Relaxed structures: Pm-3m ScPt3(100) on I4/mmm Ca4P2O(001)

5 cells of ScPt3(100) on 4 of Ca4P2O(001), with [02-1] along [010]; the film is strained by +0.9% and +0.9% in the plane and −0.8% along its normal. The learned potential PET-MAD placed the film on the substrate, for up to three pairs of terminations. DFT then relaxed up to 6 Å on each side of the interface, with the rest of the substrate held and the rest of the film rigid, and the same atoms of each slab alone.

The interface (48 Ca, 12 O, 24 P, 45 Pt and 15 Sc atoms), relaxed in r2SCAN+rVV10:
144
Lattice="8.9659 0 0 0 8.9659 0 0 0 46.08" pbc="T T F"
Ca 0.003 0.005 7.134
Ca 4.485 0.005 7.134
Ca 0.003 4.488 7.134
Ca 4.485 4.488 7.134
P 2.236 2.239 7.583
P 6.719 2.239 7.583
P 2.236 6.722 7.583
P 6.719 6.722 7.583
Ca 4.48 2.241 9.647
Ca 8.963 2.241 9.647
O -0.001 4.481 9.603
Ca 2.239 4.482 9.644
O 4.482 4.481 9.603
Ca 6.722 4.482 9.644
Ca 4.48 6.724 9.647
Ca 8.963 6.724 9.647
O -0.001 8.964 9.603
Ca 2.239 8.965 9.644
O 4.482 8.964 9.603
Ca 6.722 8.965 9.644
P 2.241 2.241 11.704
P 6.724 2.241 11.704
P 2.241 6.724 11.704
P 6.724 6.724 11.704
Ca 0 0 12.263
Ca 4.483 0 12.263
Ca 0 4.483 12.263
Ca 4.483 4.483 12.263
Ca 2.241 2.241 14.566
Ca 6.724 2.241 14.566
Ca 2.241 6.724 14.566
Ca 6.724 6.724 14.566
P 0 0 15.126
P 4.483 0 15.126
P 0 4.483 15.126
P 4.483 4.483 15.126
Ca 2.241 0 17.167
Ca 6.724 0 17.167
Ca 0 2.241 17.167
O 2.241 2.241 17.167
Ca 4.483 2.241 17.167
O 6.724 2.241 17.167
Ca 2.241 4.483 17.167
Ca 6.724 4.483 17.167
Ca 0 6.724 17.167
O 2.241 6.724 17.167
Ca 4.483 6.724 17.167
O 6.724 6.724 17.167
P 0 0 19.208
P 4.483 0 19.208
P 0 4.483 19.208
P 4.483 4.483 19.208
Ca 2.241 2.241 19.767
Ca 6.724 2.241 19.767
Ca 2.241 6.724 19.767
Ca 6.724 6.724 19.767
Ca 0 0 22.07
Ca 4.483 0 22.07
Ca 0 4.483 22.07
Ca 4.483 4.483 22.07
P 2.241 2.241 22.63
P 6.724 2.241 22.63
P 2.241 6.724 22.63
P 6.724 6.724 22.63
O 4.484 4.481 24.536
O 0.002 8.964 24.536
Ca 0.145 2.238 24.634
Ca 6.724 4.337 24.635
O 0.001 4.481 24.553
Ca 2.243 4.625 24.623
Ca 8.823 6.723 24.624
O 4.485 8.965 24.572
Ca 6.72 0.147 24.658
Ca 4.336 2.233 24.66
Ca 4.633 6.729 24.661
Ca 2.25 8.816 24.663
P 2.233 2.205 26.814
P 6.696 2.251 26.816
P 2.278 6.71 26.808
P 6.74 6.754 26.81
Ca 0.008 4.487 27.045
Ca 4.468 4.479 27.003
Ca 8.964 8.95 27.002
Ca 4.491 8.964 27.147
Pt 0.993 2.701 29.015
Pt 7.195 3.513 29.02
Pt 1.804 5.463 29.013
Pt 8.008 6.276 29.019
Pt 6.415 0.891 29.067
Pt 3.615 1.919 29.072
Pt 5.389 7.054 29.071
Pt 2.585 8.083 29.077
Pt 0.019 0.009 29.503
Pt 4.509 4.489 29.503
Sc 4.501 0.004 30.975
Pt 0.019 4.487 30.965
Pt 1.894 0.883 31.114
Sc 8.063 1.89 31.091
Pt 5.377 2.61 31.114
Sc 2.617 3.569 31.088
Sc 6.388 5.409 31.093
Pt 3.623 6.362 31.113
Sc 0.936 7.085 31.09
Pt 7.108 8.096 31.112
Pt 0.019 0.005 33.031
Pt 0.9 2.694 33.032
Pt 7.191 3.607 33.033
Pt 4.501 4.488 33.031
Pt 1.812 5.369 33.032
Pt 8.103 6.282 33.033
Pt 6.291 0.903 33.067
Pt 3.603 1.795 33.067
Pt 5.4 7.181 33.066
Pt 2.711 8.072 33.066
Sc 4.5 0.004 34.992
Pt 1.812 0.902 34.992
Sc 8.087 1.797 34.992
Pt 5.399 2.695 34.992
Sc 2.707 3.59 34.992
Pt 0.019 4.488 34.992
Sc 6.294 5.384 34.992
Pt 3.606 6.282 34.992
Sc 0.914 7.177 34.992
Pt 7.192 8.075 34.992
Pt 0.021 0.006 36.973
Pt 6.295 0.903 36.973
Pt 3.607 1.799 36.973
Pt 0.915 2.696 36.973
Pt 7.194 3.593 36.973
Pt 4.502 4.489 36.973
Pt 1.814 5.386 36.973
Pt 8.088 6.282 36.973
Pt 5.401 7.179 36.973
Pt 2.709 8.075 36.973
Pt 1.811 0.903 38.895
Pt 5.398 2.697 38.895
Pt 0.018 4.49 38.895
Pt 3.604 6.283 38.895
Pt 7.191 8.076 38.895
Sc 4.502 0.005 38.958
Sc 8.088 1.798 38.958
Sc 2.709 3.591 38.958
Sc 6.295 5.384 38.958
Sc 0.916 7.178 38.958

The strained slab of Pm-3m ScPt3(100) alone (45 Pt and 15 Sc atoms), relaxed in r2SCAN+rVV10:
60
Lattice="8.9659 0 0 0 8.9659 0 0 0 23.04" pbc="T T F"
Pt 0.02 0.001 6.649
Pt 6.296 0.898 6.649
Pt 3.607 1.794 6.649
Pt 0.917 2.691 6.649
Pt 7.193 3.588 6.649
Pt 4.503 4.484 6.649
Pt 1.813 5.381 6.649
Pt 8.089 6.277 6.649
Pt 5.4 7.174 6.649
Pt 2.71 8.07 6.649
Sc 4.503 0.001 8.47
Pt 1.813 0.898 8.526
Sc 8.089 1.794 8.47
Pt 5.399 2.691 8.526
Sc 2.709 3.588 8.47
Pt 0.02 4.484 8.526
Sc 6.296 5.381 8.47
Pt 3.606 6.277 8.526
Sc 0.916 7.174 8.47
Pt 7.192 8.071 8.526
Pt 0.02 0.002 10.477
Pt 6.296 0.898 10.477
Pt 3.606 1.795 10.477
Pt 0.916 2.691 10.477
Pt 7.192 3.588 10.477
Pt 4.502 4.484 10.477
Pt 1.813 5.381 10.477
Pt 8.089 6.277 10.477
Pt 5.399 7.174 10.477
Pt 2.709 8.071 10.477
Sc 4.502 0.001 12.424
Pt 1.813 0.898 12.425
Sc 8.088 1.794 12.424
Pt 5.4 2.692 12.425
Sc 2.708 3.587 12.424
Pt 0.02 4.485 12.425
Sc 6.295 5.38 12.424
Pt 3.607 6.278 12.425
Sc 0.915 7.173 12.424
Pt 7.193 8.071 12.425
Pt 0.022 0.003 14.406
Pt 6.296 0.899 14.406
Pt 3.608 1.796 14.406
Pt 0.917 2.692 14.406
Pt 7.195 3.589 14.406
Pt 4.503 4.486 14.406
Pt 1.815 5.382 14.406
Pt 8.089 6.279 14.406
Pt 5.402 7.175 14.406
Pt 2.71 8.072 14.406
Pt 1.812 0.9 16.328
Pt 5.399 2.693 16.328
Pt 0.019 4.486 16.328
Pt 3.606 6.279 16.328
Pt 7.192 8.073 16.328
Sc 4.503 0.001 16.39
Sc 8.089 1.794 16.39
Sc 2.71 3.588 16.39
Sc 6.296 5.381 16.39
Sc 0.917 7.174 16.39

The interface (48 Ca, 12 O, 24 P, 45 Pt and 15 Sc atoms), relaxed in r2SCAN+rVV10:
144
Lattice="8.9659 0 0 0 8.9659 0 0 0 46.08" pbc="T T F"
Ca 0.003 0.005 7.083
Ca 4.485 0.005 7.083
Ca 0.003 4.488 7.083
Ca 4.485 4.488 7.083
P 2.236 2.239 7.532
P 6.719 2.239 7.532
P 2.236 6.722 7.532
P 6.719 6.722 7.532
Ca 4.48 2.241 9.596
Ca 8.963 2.241 9.596
O -0.001 4.481 9.552
Ca 2.239 4.482 9.593
O 4.482 4.481 9.552
Ca 6.722 4.482 9.593
Ca 4.48 6.724 9.596
Ca 8.963 6.724 9.596
O -0.001 8.964 9.552
Ca 2.239 8.965 9.593
O 4.482 8.964 9.552
Ca 6.722 8.965 9.593
P 2.241 2.241 11.653
P 6.724 2.241 11.653
P 2.241 6.724 11.653
P 6.724 6.724 11.653
Ca 0 0 12.212
Ca 4.483 0 12.212
Ca 0 4.483 12.212
Ca 4.483 4.483 12.212
Ca 2.241 2.241 14.516
Ca 6.724 2.241 14.516
Ca 2.241 6.724 14.516
Ca 6.724 6.724 14.516
P 0 0 15.075
P 4.483 0 15.075
P 0 4.483 15.075
P 4.483 4.483 15.075
Ca 2.241 0 17.116
Ca 6.724 0 17.116
Ca 0 2.241 17.116
O 2.241 2.241 17.116
Ca 4.483 2.241 17.116
O 6.724 2.241 17.116
Ca 2.241 4.483 17.116
Ca 6.724 4.483 17.116
Ca 0 6.724 17.116
O 2.241 6.724 17.116
Ca 4.483 6.724 17.116
O 6.724 6.724 17.116
P 0 0 19.157
P 4.483 0 19.157
P 0 4.483 19.157
P 4.483 4.483 19.157
Ca 2.241 2.241 19.716
Ca 6.724 2.241 19.716
Ca 2.241 6.724 19.716
Ca 6.724 6.724 19.716
Ca 0 0 22.02
Ca 4.483 0 22.02
Ca 0 4.483 22.02
Ca 4.483 4.483 22.02
P 2.241 2.241 22.579
P 6.724 2.241 22.579
P 2.241 6.724 22.579
P 6.724 6.724 22.579
O 0 0 24.524
O 4.483 -0.001 24.531
O 0.001 4.483 24.496
O 4.484 4.483 24.524
Ca 2.24 0.146 24.571
Ca 4.629 2.243 24.576
Ca 8.803 2.248 24.621
Ca 2.236 4.319 24.622
Ca 6.732 4.645 24.619
Ca 0.164 6.718 24.621
Ca 4.338 6.721 24.568
Ca 6.727 8.82 24.572
P 2.164 2.136 26.779
P 6.62 2.321 26.779
P 2.349 6.645 26.777
P 6.806 6.83 26.778
Ca 0.001 0.002 26.994
Ca 4.487 4.488 26.994
Ca 4.481 8.957 26.952
Ca 0.001 4.484 27.059
Pt 1.822 0.922 29.084
Pt 5.407 2.672 29.085
Pt 3.568 6.307 29.084
Pt 7.152 8.05 29.085
Sc 8.02 1.911 29.345
Sc 2.579 3.536 29.345
Sc 6.394 5.437 29.345
Sc 0.954 7.062 29.345
Sc 4.488 0.007 29.712
Pt 0.004 4.487 29.658
Pt 0.004 0.004 31.093
Pt 4.487 4.487 31.093
Pt 6.346 0.883 31.244
Pt 3.608 1.863 31.244
Pt 5.365 7.112 31.243
Pt 2.629 8.091 31.243
Pt 0.93 2.616 31.299
Pt 7.099 3.561 31.3
Pt 1.875 5.413 31.299
Pt 8.043 6.358 31.3
Sc 4.487 0.004 33.221
Pt 1.802 0.9 33.233
Sc 8.084 1.776 33.239
Pt 5.383 2.688 33.233
Sc 2.715 3.602 33.239
Pt 0.004 4.487 33.213
Sc 6.259 5.373 33.238
Pt 3.591 6.285 33.233
Sc 0.89 7.198 33.238
Pt 7.171 8.074 33.233
Pt 0.004 0.004 35.179
Pt 6.28 0.9 35.179
Pt 3.59 1.798 35.179
Pt 0.9 2.693 35.179
Pt 7.176 3.591 35.179
Pt 4.487 4.487 35.179
Pt 1.797 5.384 35.179
Pt 8.073 6.28 35.179
Pt 5.383 7.177 35.179
Pt 2.693 8.073 35.179
Pt 1.797 0.9 37.124
Pt 5.383 2.693 37.124
Pt 0.004 4.487 37.124
Pt 3.59 6.28 37.124
Pt 7.176 8.073 37.124
Sc 4.49 0.005 37.188
Sc 8.077 1.798 37.188
Sc 2.697 3.591 37.188
Sc 6.283 5.385 37.188
Sc 0.904 7.178 37.188
Pt 0.006 0.003 39.017
Pt 6.282 0.899 39.017
Pt 3.593 1.797 39.017
Pt 0.903 2.693 39.017
Pt 7.179 3.59 39.017
Pt 4.489 4.486 39.017
Pt 1.799 5.383 39.017
Pt 8.075 6.279 39.017
Pt 5.386 7.176 39.017
Pt 2.696 8.072 39.017

The strained slab of Pm-3m ScPt3(100) alone (45 Pt and 15 Sc atoms), relaxed in r2SCAN+rVV10:
60
Lattice="8.9659 0 0 0 8.9659 0 0 0 23.04" pbc="T T F"
Sc 4.487 0.003 6.708
Pt 1.797 0.9 6.745
Sc 8.073 1.796 6.708
Pt 5.383 2.694 6.745
Sc 2.693 3.59 6.708
Pt 0.004 4.487 6.745
Sc 6.279 5.382 6.708
Pt 3.59 6.28 6.745
Sc 0.9 7.176 6.708
Pt 7.176 8.073 6.745
Pt 0.004 0.004 8.641
Pt 6.28 0.9 8.641
Pt 3.59 1.797 8.641
Pt 0.9 2.693 8.641
Pt 7.176 3.59 8.641
Pt 4.487 4.487 8.641
Pt 1.797 5.383 8.641
Pt 8.073 6.28 8.641
Pt 5.383 7.176 8.641
Pt 2.693 8.073 8.641
Sc 4.487 0.004 10.601
Pt 1.797 0.9 10.601
Sc 8.073 1.797 10.601
Pt 5.383 2.693 10.601
Sc 2.693 3.59 10.601
Pt 0.004 4.486 10.601
Sc 6.28 5.383 10.601
Pt 3.59 6.279 10.601
Sc 0.9 7.176 10.601
Pt 7.176 8.073 10.601
Pt 0.003 0.004 12.551
Pt 6.28 0.9 12.55
Pt 3.59 1.797 12.551
Pt 0.9 2.693 12.55
Pt 7.176 3.59 12.551
Pt 4.486 4.486 12.55
Pt 1.797 5.383 12.551
Pt 8.073 6.279 12.55
Pt 5.383 7.176 12.551
Pt 2.693 8.072 12.55
Pt 1.797 0.9 14.496
Pt 5.383 2.693 14.496
Pt 0.004 4.486 14.496
Pt 3.59 6.279 14.496
Pt 7.176 8.072 14.496
Sc 4.49 0.004 14.559
Sc 8.076 1.798 14.559
Sc 2.697 3.591 14.559
Sc 6.283 5.384 14.559
Sc 0.904 7.177 14.559
Pt 0.006 0.003 16.389
Pt 6.282 0.899 16.388
Pt 3.592 1.796 16.389
Pt 0.902 2.692 16.388
Pt 7.179 3.589 16.389
Pt 4.489 4.485 16.388
Pt 1.799 5.382 16.389
Pt 8.075 6.278 16.388
Pt 5.386 7.175 16.389
Pt 2.696 8.072 16.388
